Relaxed crystal structures

Hf2CAs (P63/mmc), relaxed in PBEsol:
{"group": "P6_3/mmc", "cell": {"a": 3.392, "c": 12.398}, "sites": [["Hf", "4f", "1/3", "2/3", 0.5989], ["C", "2a", 0, 0, 0], ["As", "2c", "1/3", "2/3", 0.25]]}
